Relaxed structures from a DFT study of an O vacancy near the interface of HfO2/SiO2 on Si0.75Ge0.25(001) strained to Si

They can include metastable forms and reference structures, such as a clean host or a free molecule. Learned potentials proposed many of the starting structures, and made any amorphous part.

A reaction's end (Ge22H5Hf33O129Si100, charge +1), relaxed in HSE06:
289
Lattice="10.8885 0 0 0 10.8885 0 1.0626 -0.3853 38.1647" pbc="T T T"
O 2.845 2.754 0.097
Si 4.047 3.85 0.242
O 8.317 8.129 0.152
Si 9.479 9.263 0.225
Si 1.599 1.739 0.342
Si 2.001 7.061 0.31
Si 4.068 9.386 0.296
Si 7.207 6.979 0.42
Si 7.498 1.797 0.513
Si 9.133 3.56 0.51
Si 0.247 8.133 1.52
Ge 2.828 0.051 1.562
Si 5.674 2.768 1.631
Si 3.07 5.501 1.647
Ge 5.585 8.176 1.645
Si 8.513 0.044 1.651
Ge 0.065 2.746 1.776
Ge 8.302 5.384 1.753
Si 4.295 1.369 2.955
Ge 1.556 4.208 3.003
Si 9.812 6.783 2.975
Si 1.519 9.516 2.988
Ge 7.018 9.609 2.983
Si 4.335 6.796 3.123
Si 9.766 1.285 3.188
Si 6.913 4.085 3.152
Si 5.612 0.036 4.386
Ge 2.929 2.732 4.364
Si 8.347 2.708 4.437
Si 0.202 5.501 4.445
Si 2.913 8.193 4.379
Ge 8.402 8.153 4.355
Si 5.65 5.467 4.527
Si 0.258 10.837 4.482
Si 1.588 1.364 5.811
Si 6.976 1.362 5.761
Si 4.256 4.099 5.791
Si 9.736 4.091 5.788
Si 1.567 6.848 5.762
Si 7.042 6.826 5.832
Si 4.286 9.542 5.777
Si 9.74 9.513 5.781
Ge 8.356 -0.003 7.142
Ge 5.609 2.711 7.149
Si 2.967 0.04 7.17
Si 0.211 2.728 7.165
Ge 2.906 5.476 7.167
Si 8.412 5.47 7.175
Ge 11.068 8.142 7.175
Si 5.659 8.19 7.172
Si 9.738 1.366 8.527
Ge 6.998 4.116 8.539
Si 4.319 6.814 8.548
Ge 1.568 9.566 8.543
Si 4.292 1.365 8.594
Si 1.547 4.098 8.554
Si 9.724 6.795 8.606
Si 7.009 9.529 8.568
Si 5.691 0.022 9.936
Si 11.036 0.001 9.912
Ge 8.354 2.692 9.946
Si 2.952 2.789 9.91
Si 11.098 5.44 9.948
Si 5.635 5.464 9.944
Ge 2.961 8.171 9.952
Si 8.363 8.182 9.95
Si 1.55 1.392 11.136
Si 9.7 4.106 11.275
Si 1.561 6.801 11.322
Si 6.985 6.822 11.287
Si 4.372 9.555 11.285
Si 7 1.336 11.399
Si 4.323 4.107 11.361
Si 9.696 9.549 11.357
Ge 2.958 0.099 12.506
Ge 11.042 2.653 12.545
Si 2.986 5.533 12.689
Ge 8.34 5.465 12.687
Ge 5.679 8.181 12.743
Si 11.095 8.176 12.673
Si 8.335 -0.02 12.807
Si 5.673 2.722 12.774
Ge 1.564 4.074 13.861
Si 1.649 9.578 13.87
Si 4.288 1.321 14.076
Si 9.766 1.318 14.089
Si 9.737 6.851 14.069
Si 7.015 4.086 14.172
Si 4.241 6.896 14.182
Ge 7.025 9.515 14.341
Si 2.618 2.483 15.2
Si 10.955 5.249 15.22
Si 0.545 0.151 15.291
Si 3.262 8.753 15.346
Si 8.772 3.004 15.361
Si 5.846 5.733 15.431
Si 5.048 10.404 15.395
Si 8.23 7.82 15.611
O 1.559 1.356 15.73
O 9.88 4.138 15.859
O 7.048 6.735 15.9
H 0.813 5.867 16.341
O 3.004 3.306 16.551
O 11.188 10.217 16.701
H 5.288 -0.061 16.806
O 8.339 2.315 16.787
O 5.121 5.326 16.84
O 2.486 8.636 16.826
O 8.88 8.056 17.113
Si 1.266 9.321 17.661
Si 2.56 3.344 18.088
O 6.601 3.647 18.158
O 9.936 5.863 18.208
Si 8.054 2.917 18.256
O 1.015 3.951 18.263
Si 5.315 4.643 18.273
Si 9.762 7.481 18.342
O 11.22 8.175 18.334
Si 10.319 4.341 18.626
O 2.607 1.867 18.707
O 3.83 4.139 18.762
O 1.907 10.218 18.853
O 7.754 1.707 19.265
O 5.833 5.635 19.448
Si 2.015 0.725 19.663
O 9.012 7.767 19.779
O 11.399 1.247 20.045
O 6.644 10.216 20.112
O 10.652 4.573 20.325
Si 7.568 0.632 20.452
H 0.712 4.698 20.468
O 9.109 0.179 20.727
Si 6.345 5.225 20.929
O 2.888 0.584 21.008
O 7.798 4.526 21.119
Si 10.382 0.995 21.248
Si 9.169 7.98 21.378
Hf 5.985 8.862 21.392
O 5.278 4.185 21.6
O 6.379 6.68 21.651
O 7.062 1.293 21.823
O 3.223 5.766 21.805
O 10.336 8.904 21.824
O 4.171 8.232 21.988
O 10.008 2.399 22.059
Hf 9.541 4.4 22.128
O 9.253 6.54 22.188
O 7.821 8.581 22.168
O 2.833 3.17 22.297
Si 3.878 4.383 22.345
O 1.57 7.718 22.284
O 11.068 0.272 22.517
Si 3.033 7.21 22.507
O 5.429 10.265 22.724
Hf 3.112 1.042 22.917
O 11.247 4.799 23.236
Hf 0.707 9.226 23.298
O 2.609 9.961 23.424
Hf 7.525 6.697 23.493
Hf 6.565 0.865 23.693
O 4.859 1.933 23.727
O 1.574 1.834 23.869
O 3.826 4.615 23.992
O 6.474 5.039 23.983
O 8.841 4.829 24.065
Hf 10.435 1.528 24.154
O 8.407 1.996 24.175
O 3.358 7.229 24.177
O 5.868 7.629 24.235
Hf 1.828 3.842 24.318
Hf 4.437 9.216 24.294
O 11.455 7.821 24.814
Hf 10.414 6.035 24.882
O 8.728 7.429 24.934
O 10.646 10.597 24.907
O 6.208 10.17 25.057
O 3.695 0.323 25.23
Hf 7.456 3.601 25.207
Hf 5.027 5.917 25.158
O 10.996 3.084 25.407
O 1.369 5.491 25.57
O 6.553 1.696 25.677
Hf 4.507 2.176 25.871
O 2.695 3.017 26.029
O 5.553 4.005 26.073
Hf 2.149 7.316 26.176
O 3.697 8.771 26.181
O 6.696 6.251 26.489
O 3.736 6.026 26.662
O 9.786 5.985 26.748
O 8.599 9.759 26.679
Hf 6.812 -0.26 26.93
O 1.454 0.77 27.013
Hf 8.298 7.572 26.952
O 1.275 9.114 27.035
Hf 10.516 10.419 26.969
O 7.974 3.752 27.076
Hf 3.007 10.46 27.087
O 9.923 1.454 27.184
Hf 0.934 2.707 27.326
O 4.687 0.888 27.502
O 6.504 8.806 27.72
Hf 6.51 4.922 28.082
O 1.928 6.887 28.218
O 9.973 7.923 28.172
O 7.258 1.138 28.332
O 10.383 3.908 28.35
O 2.247 3.769 28.471
Hf 8.874 2.486 28.551
O 4.911 3.676 28.624
Hf 3.373 5.457 28.66
O 8.029 6.177 28.703
Hf 9.961 5.847 28.918
O 5.214 6.39 29.003
O 2.764 9.709 29.041
O 10.614 10.319 29.032
Hf 0.827 8.501 29.147
Hf 5.596 1.879 29.37
O 0.913 1.862 29.508
O 7.305 3.463 29.569
Hf 5.767 8.33 29.564
O 5.407 10.478 29.798
O 3.729 1.502 30.048
O 11.066 6.925 30.266
O 9.266 1.86 30.427
Hf 2.349 2.959 30.367
O 2.883 5.093 30.529
O 7.38 8.205 30.538
Hf 3.615 10.362 30.691
Hf 10.893 0.474 30.755
O 9.55 4.643 30.902
O 0.889 9.347 31.047
O 4.413 8.479 31.056
O 5.855 2.489 31.399
Hf 7.931 3.234 31.574
O 1.944 0.839 31.752
O 1.061 3.672 31.824
Si 10.583 4.486 32.126
Si 7.716 8.395 32.106
O 3.512 3.378 32.212
O 7.07 4.915 32.242
Hf 11.163 7.856 32.324
O 9.879 0.092 32.438
O 2.402 7.203 32.42
O 9.175 7.83 32.355
O 7.472 9.939 32.481
Hf 2.521 5.177 32.63
Si 4.829 2.588 32.672
O 7.81 1.691 32.786
O 11.245 5.8 32.771
O 6.507 7.579 32.916
O 3.205 9.83 32.851
O 4.249 1.103 33.014
Si 8.41 0.235 33.093
Si 2.739 0.465 33.148
O 4.731 5.944 33.102
Hf 4.055 7.943 33.139
O 9.761 3.578 33.224
Si 6.379 5.93 33.257
O 5.426 3.295 34.01
O 11.182 8.707 34.104
O 1.917 0.775 34.459
O 2.442 5.192 34.581
O 8.263 0.053 34.711
O 7.187 5.832 34.666
Si 9.979 3.417 34.893
O 3.416 7.596 34.98
O 11.507 2.87 35.224
O 8.79 2.483 35.413
O 9.627 4.894 35.426
O 9.261 7.448 35.407
O 3.484 2.515 35.482
Si 5.109 2.772 35.542
Si 10.753 8.123 35.541
Si 1.952 1.942 35.598
Si 8.486 6.045 35.632
Si 2.44 6.436 35.612
Si 7.804 1.224 35.725
O 6.194 1.546 35.658
O 11.823 6.964 35.877
O 5.441 3.757 36.796
O 10.814 9.187 36.791
O 1.865 1.246 37.052
O 2.842 5.864 37.077
O 7.872 5.973 37.127
O 8.116 0.771 37.229
H 10.678 3.602 37.349
H 5.783 9.575 37.255
O 4.013 7.91 37.985
